Relaxed structures: amorphous Ti68Si26W6

A learned potential made each cell by melting and quenching, and DFT then relaxed it at 0 K.

A cell of the glass, with its volume free (26 Si, 68 Ti and 6 W atoms), relaxed in r2SCAN:
100
Lattice="11.7139 0 0 0 11.7139 0 0 0 11.7139" pbc="T T T"
Si 8.473 4.226 0.003
Ti 9.265 8.619 0.082
Ti 7.127 2.031 0.194
Ti 2.376 11.183 0.206
Ti 11.056 11.193 0.201
Ti 1.215 2.671 0.484
Si 7.539 6.42 0.465
Ti 5.019 6.766 0.99
Ti 3.848 2.15 1.346
Ti 0.864 5.693 1.321
Si 5.251 9.284 1.418
Si 8.83 0.711 1.622
Ti 9.701 5.868 1.641
Si 11.074 3.695 1.738
Ti 3.472 4.927 1.836
Ti 6.426 4.416 1.902
W 11.018 8.074 2.078
Ti 2.867 8.113 2.203
Si 1.789 0.935 2.279
Ti 6.893 10.901 2.28
W 8.719 3.112 2.393
Ti 7.499 8.006 2.413
Ti 0.898 10.203 2.495
Ti 9.662 10.213 2.46
Ti 11.057 1.323 2.727
Ti 3.803 11.009 2.73
Ti 6.183 1.757 2.869
Ti 1.564 3.411 3.412
Si 8.109 5.512 3.613
Ti 0.645 6.897 3.844
Ti 5.717 6.348 3.861
Ti 5.302 9.148 3.937
Si 3.572 1.511 4.036
Si 4.566 3.799 3.99
Ti 10.435 4.63 4.217
Ti 8.937 0.737 4.297
Ti 3.038 5.945 4.367
Si 7.96 9.763 4.363
Ti 9.513 7.54 4.48
Ti 7.276 3.329 4.698
Ti 2.291 9.029 4.654
Ti 1.137 0.442 4.798
Ti 11.225 9.688 4.778
Ti 6.265 11.671 4.846
Ti 11.515 2.589 5.691
Si 0.945 4.894 5.705
Si 4.434 7.638 5.839
W 2.699 3.035 5.918
Ti 3.465 11.461 5.907
Ti 6.989 7.955 6.012
Ti 5.204 2.103 6.06
Ti 8.072 5.593 6.199
Ti 5.113 5.192 6.259
Si 10.647 0.252 6.435
Si 9.244 3.477 6.413
Ti 0.134 7.533 6.491
Ti 9.199 9.89 6.645
Ti 8.197 1.281 6.952
Si 3.024 9.144 7.043
Ti 5.791 10.319 6.969
Ti 0.675 10.151 7.211
Si 6.722 3.555 7.341
Ti 2.671 6.247 7.274
Si 9.366 7.396 7.411
Ti 10.737 5.064 7.702
W 1.055 0.977 7.751
Si 3.467 1.542 7.814
W 10.472 2.332 8.333
Ti 1.415 3.489 8.418
Ti 4.98 8.249 8.385
Si 7.779 11.099 8.429
Ti 6.697 6.08 8.453
Ti 4.366 3.814 8.558
Ti 5.83 1.163 8.853
Ti 3.423 10.861 8.91
Ti 7.938 8.738 8.98
Ti 10.249 11.376 9.088
Ti 8.451 3.796 9.159
Ti 2.134 8.364 9.257
Ti 10.85 8.546 9.281
Si 8.357 1.346 9.617
Ti 1.01 6.07 9.626
Si 5.821 10.314 9.642
Ti 4.153 6.343 9.703
Si 0.935 10.737 9.717
Ti 8.961 6.327 9.979
Si 0.267 1.442 10.168
Ti 2.81 1.518 10.226
Ti 11.029 4.271 10.624
Si 4.96 2.549 10.807
Ti 6.044 4.828 10.826
Ti 6.381 8.174 10.923
Ti 2.999 4.318 10.979
W 3.877 9.024 11.126
Ti 8.001 11.017 11.193
Si 11.023 6.857 11.376
Ti 9.942 2.033 11.492
Si 2.603 6.866 11.634
Ti 0.879 8.827 11.698
Ti 5.08 11.689 11.653

A cell of the glass, with its volume free (26 Si, 68 Ti and 6 W atoms), relaxed in r2SCAN:
100
Lattice="11.6973 0 0 0 11.6973 0 0 0 11.6973" pbc="T T T"
Ti 6.922 4.318 0.026
Si 9.072 5.546 0.06
Ti 4.207 8.862 0.187
Ti 11.477 1.008 0.252
Ti 3.47 0.834 0.412
Ti 4.677 5.808 0.403
Si 11.663 3.539 0.802
Ti 8.819 0.267 1.004
Ti 7.261 7.002 0.974
Si 10.832 10.195 1.1
Ti 10.014 7.669 1.16
W 5.751 11.111 1.698
Ti 1.351 5.488 1.75
Si 7.865 2.739 1.942
Ti 1.011 8.51 1.877
Si 3.265 7.255 2.043
Ti 1.843 2.491 2.237
Ti 5.21 2.63 2.321
Ti 9.646 4.804 2.463
Ti 8.155 9.619 2.531
Ti 10.374 2.219 2.633
Ti 1.214 11.43 2.567
Ti 6.571 5.144 2.73
Si 3.676 0.662 2.854
Ti 5.58 7.886 2.857
Ti 3.521 9.808 2.851
Ti 3.617 4.871 3.213
Si 11.363 6.602 3.224
Ti 10.294 11.459 3.271
W 8.721 7.117 3.357
Ti 7.646 0.566 3.486
Si 5.932 10.215 3.973
Ti 10.684 8.876 4.057
Ti 0.931 4.374 4.23
Si 1.468 9.48 4.345
Ti 2.211 7.021 4.388
Ti 7.854 3.188 4.491
Si 0.527 1.637 4.575
Ti 5.329 0.803 4.802
Ti 3.058 2.44 4.795
Si 10.297 3.631 4.835
W 5.383 3.676 4.83
Si 7.132 8.434 4.938
Ti 2.641 11.545 5.048
Si 9.024 10.518 5.139
Ti 7.517 5.903 5.245
Si 4.823 6.31 5.183
Ti 9.553 1.285 5.577
Ti 10.399 6.068 5.556
Ti 4.302 9.174 5.623
Ti 11.617 11.048 5.92
Ti 3.174 4.611 6.413
Si 1.109 5.998 6.481
Ti 9.153 8.345 6.538
Ti 0.561 8.416 6.56
Ti 6.81 10.492 6.57
Ti 0.295 3.646 6.847
Ti 7.025 1.613 6.943
W 4.468 0 7.13
Si 4.595 2.581 7.063
Ti 9.112 3.54 7.137
Ti 6.206 7.509 7.212
Ti 6.231 4.663 7.253
Ti 3.326 7.276 7.261
Si 2.31 10.223 7.299
Ti 1.973 1.248 7.363
Si 11.041 1.351 7.64
Si 8.404 6.107 7.646
Ti 9.342 11.029 7.695
W 10.896 6.294 8.237
Si 10.717 8.908 8.571
Si 2.344 3.32 8.676
Si 7.593 9.199 8.736
Ti 4.951 9.477 8.685
Ti 1.768 5.699 8.99
Ti 0.279 11.139 9.066
Ti 1.782 8.51 9.241
W 6.95 11.625 9.167
Ti 6.693 2.838 9.345
Ti 4.33 1.542 9.441
Ti 9.124 1.465 9.387
Ti 4.408 4.72 9.359
Ti 9.068 4.525 9.49
Ti 11.529 3.059 9.615
Ti 3.005 11.002 9.611
Si 4.043 7.284 9.756
Ti 6.505 6.578 9.869
Ti 9.068 7.427 10.009
Si 1.746 1.343 10.199
Ti 9.499 10.36 10.483
Ti 11.412 5.633 10.926
Ti 11.536 8.418 10.893
Si 5.162 11.03 10.898
Ti 2.251 3.738 11.281
Si 4.726 3.102 11.428
Ti 7.03 9.391 11.355
Ti 2.213 6.867 11.455
Ti 6.573 1.324 11.619
Ti 9.429 2.895 11.606
Ti 1.562 10.418 11.615

A cell of the glass, with its volume free (26 Si, 68 Ti and 6 W atoms), relaxed in r2SCAN:
100
Lattice="11.6899 0 0 0 11.6899 0 0 0 11.6899" pbc="T T T"
Si 2.967 10.219 0.004
Ti 0.404 5.067 0.112
Ti 0.435 10.854 0.069
Si 9.754 9.805 0.209
Ti 3.085 0.926 0.463
Ti 7.296 10.343 0.482
Ti 4.09 7.965 0.661
Ti 8.905 1.433 0.986
Ti 9.422 4.454 0.976
Ti 5.847 1.104 1.142
Ti 8.55 7.548 1.09
Ti 3.252 5.544 1.276
Ti 4.702 3.283 1.43
Ti 6.176 5.683 1.737
Ti 4.865 10.475 1.849
Si 7.381 3.263 1.894
Ti 2.045 3.077 2.026
Si 6.325 8.286 1.997
Si 1.283 0.672 2.136
Si 11.103 2.404 2.134
Si 10.609 6.395 2.101
Ti 1.377 7.201 2.125
Ti 2.057 9.906 2.313
Ti 10.58 11.513 2.296
Ti 11.097 8.941 2.477
Ti 8.334 9.853 2.848
Ti 0.293 4.588 2.992
Ti 3.76 1.071 3.254
Ti 7.13 0.376 3.409
Ti 8.636 5.132 3.405
Ti 4.169 7.56 3.408
Ti 9.152 2.457 3.687
Ti 3.693 4.133 3.853
W 6.237 2.73 3.987
Si 6.073 9.649 4.096
Si 3.741 10.132 4.181
Si 5.998 5.233 4.332
Si 1.991 6.12 4.31
Ti 7.461 7.489 4.276
Si 0.409 10.746 4.299
Ti 0.562 1.752 4.466
Ti 11.048 6.583 4.743
Ti 9.725 0.078 4.846
Si 10.605 4.081 4.949
Ti 1.655 8.601 5
Ti 9.982 9.153 5.086
Ti 5.36 0.213 5.581
Si 3.395 2.113 5.678
Ti 1.469 4.034 5.764
Si 7.784 1.66 5.906
Ti 8.211 4.453 5.949
Ti 3.942 6.018 5.851
Ti 4.723 8.592 6.045
Ti 7.505 10.018 6.132
Ti 2.7 11.183 6.25
Ti 5.627 3.467 6.414
Si 6.408 6.369 6.429
W 10.515 2.183 6.499
Ti 8.92 7.07 6.769
Si 11.538 8.079 6.867
Ti 0.15 10.871 6.892
Ti 1.596 6.176 7.174
W 1.396 1.781 7.299
Ti 10.584 4.978 7.338
Ti 9.302 0.081 7.596
Si 9.557 9.33 7.643
Ti 2.201 8.695 7.874
Ti 4.134 1.228 7.987
Si 6.8 8.186 8.074
Ti 4.981 10.14 8.052
Ti 6.685 0.801 8.23
Ti 8.681 2.872 8.315
Ti 3.405 4.094 8.315
W 4.584 6.892 8.262
Ti 7.168 5.548 8.662
Si 5.963 3.305 8.843
Ti 0.545 3.841 9.037
Ti 11.528 0.979 9.12
Ti 0.019 6.739 9.168
W 2.291 11.05 9.319
Ti 7.698 10.227 9.409
Ti 11.227 9.738 9.497
Si 2.254 1.903 9.65
Ti 8.852 7.846 9.824
Si 3.707 8.754 9.883
Ti 9.689 5.262 9.971
Ti 2.683 6.235 10.094
Ti 9.635 0.311 10.5
Ti 4.742 2.049 10.495
Si 10.029 2.883 10.591
Ti 6.106 8.04 10.579
Ti 5.136 10.932 10.577
Si 7.145 0.768 10.725
Ti 5.018 5.05 10.74
Ti 7.392 3.335 10.998
Si 2.681 3.752 11.157
Si 7.496 5.891 11.173
Ti 1.5 8.284 11.22
W 10.869 7.57 11.544
Ti 0.454 1.996 11.606

A cell of the glass, with its volume free (26 Si, 68 Ti and 6 W atoms), relaxed in r2SCAN:
100
Lattice="11.7013 0 0 0 11.7013 0 0 0 11.7013" pbc="T T T"
Ti 1.291 10.159 0.214
Ti 7.359 5.879 0.464
Si 4.374 1.466 0.686
Si 0.724 7.643 0.699
Ti 6.866 2.434 0.769
Ti 8.438 10.636 0.82
Ti 11.182 2.988 0.994
Ti 4.376 3.962 0.96
Ti 2.651 6.093 1.108
Si 8.73 8.172 1.626
Si 1.636 3.958 1.729
Ti 2.88 8.607 1.826
Ti 10.531 6.17 1.866
Ti 5.175 6.547 1.946
Ti 4.013 10.951 1.946
Ti 11.085 0.377 2.098
Ti 2.19 1.508 2.148
Ti 6.303 9.115 2.056
Si 6.518 0.058 2.196
Si 8.744 1.189 2.168
Ti 11.1 9.207 2.168
Ti 8.941 3.691 2.602
Si 1.45 10.623 2.716
Si 6.181 4.169 2.953
Ti 4.681 1.822 3.233
Ti 7.893 6.269 3.231
Ti 3.367 4.338 3.575
Si 3.236 6.805 3.578
Ti 8.661 10.633 3.616
Ti 0.095 3.45 3.892
Ti 0.83 6.088 3.853
Ti 7.127 1.838 4.026
Ti 4.446 8.779 4.309
Si 0.809 1.057 4.357
Si 9.961 5.468 4.373
Ti 11.201 10.607 4.492
Ti 3.154 11.365 4.467
Ti 10.134 8.05 4.582
Si 7.139 8.346 4.551
Ti 6.127 10.718 4.563
Ti 9.871 1.597 4.659
W 5.614 6.196 4.65
Ti 1.56 8.697 4.688
Ti 7.734 4.156 5.181
W 5.08 3.529 5.416
Ti 2.77 2.224 5.533
Si 5.192 0.974 5.739
Si 1.361 4.357 5.922
Si 7.945 0.438 5.981
Ti 3.279 6.038 6.03
Ti 8.331 6.7 6.327
Ti 8.446 9.641 6.263
W 11.687 6.586 6.461
W 10.517 4.266 6.554
Si 11.517 9.143 6.575
W 4.083 10.242 6.568
Ti 1.444 11.113 6.57
Ti 5.574 8.084 6.701
Ti 0.182 2.067 6.788
Ti 10.289 11.346 7.035
Ti 5.833 5.321 7.287
Ti 2.168 8.223 7.464
Ti 6.287 2.557 7.588
Si 8.197 4.492 7.665
Ti 9.09 2.054 7.815
Ti 3.925 0.806 7.943
Ti 6.437 11.322 7.891
Ti 3.451 3.63 8.087
Ti 9.751 8.215 8.227
Ti 1.29 5.224 8.34
Si 7.299 8.859 8.403
Si 3.867 6.517 8.504
Si 2.59 10.339 8.737
W 10.17 5.563 8.882
Ti 1.609 1.121 8.961
Si 0.252 7.379 9.136
Ti 4.821 9.189 9.121
Si 10.787 0.738 9.235
Ti 0.143 10.04 9.204
Ti 7.565 6.466 9.386
Ti 8.817 10.697 9.57
Si 7.411 1.24 9.698
Ti 11.234 3.229 9.703
Ti 5.006 2.097 10.066
Ti 7.892 3.693 10.053
Ti 5.393 4.561 10.093
Ti 2.412 8.03 10.349
Si 2.976 5.354 10.394
Ti 3.33 11.502 10.831
Ti 2.386 2.96 10.921
Ti 5.044 6.955 10.904
Ti 0.436 5.43 11.138
Ti 10.204 8.071 11.057
Ti 7.224 8.677 11.063
Ti 6.101 11.358 11.245
Ti 9.368 1.499 11.32
Ti 0.623 1.044 11.383
Si 10.635 10.745 11.449
Ti 9.609 4.764 11.517
Si 4.544 9.306 11.665

A cell of the glass, with its volume free (26 Si, 68 Ti and 6 W atoms), relaxed in r2SCAN:
100
Lattice="11.7003 0 0 0 11.7003 0 0 0 11.7003" pbc="T T T"
Ti 5.052 8.627 0.261
W 3.03 10.513 0.251
Ti 7.794 7.381 0.538
Si 8.154 11.015 0.632
Si 5.518 2.141 0.721
Ti 3.922 4.109 0.839
Ti 10.552 0.244 0.929
Ti 1.102 3.023 0.937
Ti 10.163 3.881 0.878
Ti 11.482 6.975 0.935
Ti 5.655 11.314 0.905
Si 1.368 0.497 0.974
Ti 8.171 1.922 1.047
Ti 7.05 4.301 1.077
Ti 2.215 8.28 1.18
Si 11.519 9.518 1.62
Ti 2.039 5.657 2.087
Ti 4.698 6.679 2.117
Ti 3.544 0.95 2.226
Si 9.734 5.917 2.377
Ti 6.936 9.328 2.359
Si 4.138 9.741 2.531
Si 10.508 2.037 2.733
Ti 7.239 6.358 2.807
Ti 9.404 8.495 2.777
Si 2.442 3.151 3.041
Ti 6.222 2.479 3.2
Ti 1.619 10.311 3.162
Ti 8.235 0.456 3.323
Ti 8.744 3.781 3.486
Ti 0.184 7.523 3.463
Ti 0.051 4.27 3.635
Si 5.535 11.632 3.562
Ti 10.659 11.107 3.812
Ti 1.131 1.206 3.881
Ti 3.033 7.72 3.902
Ti 3.947 4.816 4.015
Ti 4.175 2.049 4.815
Si 5.202 6.834 4.763
Si 8.399 9.971 4.774
Ti 6.601 4.743 4.921
Ti 7.814 7.408 4.914
Ti 5.748 9.261 4.942
W 10.019 5.967 4.959
Ti 3.539 10.618 5.166
Ti 10.259 2.064 5.28
Si 1.47 8.79 5.392
Si 7.684 2.441 5.459
W 1.98 3.399 5.645
Ti 10.551 8.692 5.714
Ti 1.193 6.209 5.82
Ti 6.69 0.118 5.854
Ti 0.584 11.028 5.984
Si 2.634 0.868 6.333
Si 11.28 4.187 6.336
Ti 3.779 5.299 6.632
Ti 9.586 11.483 6.723
Ti 5.564 3.248 6.939
Ti 8.571 4.585 6.876
Ti 3.516 8.058 6.895
Ti 6.314 6.873 6.997
Si 9.05 7.112 7.076
Ti 0.479 1.687 7.202
Ti 7.744 9.216 7.169
Ti 5.202 9.976 7.646
W 0.928 8.885 7.88
Ti 4.945 0.784 8.03
Ti 7.744 2.151 8.114
Ti 3.125 2.547 8.145
Ti 10.249 2.681 8.223
W 1.224 4.192 8.341
Ti 10.975 6.004 8.263
Si 1.906 6.607 8.338
Si 7.392 11.381 8.289
Si 11.57 11.231 8.506
Si 6.467 5.016 8.632
Ti 2.47 11.093 8.573
Ti 10.073 9.025 8.672
Ti 3.864 5.307 9.313
Ti 5.317 7.671 9.267
Ti 8.033 6.952 9.36
Ti 9.421 11.434 9.948
Ti 5.431 3.19 10.047
Ti 2.802 8.501 9.951
Si 0.157 7.806 10.105
Si 4.761 10.533 10.13
Ti 0.652 1.571 10.156
Si 11.095 4.041 10.191
Ti 8.363 4.106 10.196
Ti 7.247 9.6 10.259
Ti 6.787 0.934 10.433
Si 2.59 3.38 10.457
Si 9.79 2.051 10.747
Ti 0.555 10.274 10.833
Ti 1.321 5.584 10.862
Ti 9.957 6.229 10.927
Ti 3.605 1.141 10.97
W 5.975 5.8 11.087
Ti 9.726 9.133 11.528
Si 3.583 6.539 11.561

A cell of the glass, with its volume free (26 Si, 68 Ti and 6 W atoms), relaxed in r2SCAN:
100
Lattice="11.7065 0 0 0 11.7065 0 0 0 11.7065" pbc="T T T"
Ti 1.221 0.662 0.024
Ti 5.833 6.636 0.068
Si 10.556 7.288 0.051
Ti 4.466 3.978 0.406
Ti 1.54 3.905 0.542
Ti 10.016 0.397 0.567
Ti 9.328 4.028 0.675
Ti 3.107 6.363 0.963
Ti 7.264 11.242 1.29
Ti 9.716 9.225 1.534
Si 5.279 1.682 1.635
Ti 8.386 6.453 1.597
Ti 2.308 9.81 1.623
Ti 2.703 1.627 1.949
Ti 6.787 3.852 1.897
Ti 11.107 5.278 1.99
Si 8.655 1.944 2.053
Ti 0.603 7.554 2.084
Si 4.391 8.306 2.221
Si 0.191 11.317 2.253
Ti 11.337 2.261 2.447
Ti 7.045 8.626 2.493
Ti 5.472 6.073 2.704
Ti 4.657 11.032 2.662
Ti 1.797 4.617 3.036
Ti 4.394 3.592 3.24
Ti 9.301 11.315 3.259
Ti 9.049 4.408 3.521
Ti 6.773 1.579 3.804
Ti 9.877 7.837 3.836
Si 6.855 10.696 3.929
Ti 2.727 6.979 3.982
Ti 0.508 9.365 4.077
Si 3.195 9.428 4.073
Si 1.549 2.351 4.198
Ti 2.168 11.606 4.214
Si 9.46 1.996 4.358
Si 7.618 6.846 4.359
Ti 6.694 4.475 4.661
Ti 0.131 6.198 4.662
Ti 5.26 8.054 4.699
Ti 11.329 0.544 4.868
Si 4.526 5.551 5.045
Ti 3.852 1.849 5.299
Ti 11.323 3.65 5.259
Si 10.025 10.006 5.411
W 2.459 4.229 5.634
Ti 4.935 10.819 5.6
Ti 8.316 0.187 5.849
Ti 7.654 8.999 5.95
Si 8.122 2.977 6.059
Si 6.113 1.385 6.212
Ti 9.43 5.859 6.265
Ti 2.525 8.995 6.499
Ti 11.292 8.17 6.65
Ti 1.293 1.913 6.739
Si 2.826 11.547 6.741
Ti 5.308 3.826 6.919
Ti 0.264 11.071 6.905
Ti 6.575 6.496 6.985
Si 5.105 8.616 7.093
Ti 3.544 6.337 7.16
Ti 10.172 2.176 7.413
Ti 0.736 5.241 7.395
Si 6.57 10.841 7.646
Ti 9.17 10.545 7.931
Si 8.841 7.864 7.98
W 3.087 3.482 8.073
Ti 4.6 1.041 8.193
Ti 7.566 1.536 8.281
Ti 7.632 4.313 8.283
Si 1.636 7.405 8.374
Si 10.22 4.695 8.537
Ti 4.153 10.301 8.739
Ti 0.645 9.664 8.992
Ti 2.023 0.434 9.099
W 11.004 7.137 9.188
Ti 6.65 8.511 9.211
Ti 0.646 3.011 9.272
W 5.281 5.475 9.333
W 4 7.771 9.396
Ti 11.075 0.474 9.52
Ti 5.465 2.854 9.709
Ti 9.232 2.945 10.025
Ti 2.63 5.247 10.012
Ti 8.537 6.382 10.136
Si 8.698 0.267 10.187
Ti 6.407 11.113 10.2
Ti 9.493 9.373 10.268
Si 2.942 2.43 10.541
W 11.488 5.121 10.764
Si 2.539 10.079 10.76
Si 7.052 4.455 11.017
Ti 1.455 7.627 11.033
Ti 4.217 0.329 11.387
Si 11.228 2.548 11.52
Ti 7.18 1.852 11.552
Ti 4.844 9.243 11.588
Ti 0.076 9.815 11.641
Si 7.434 8.698 11.676
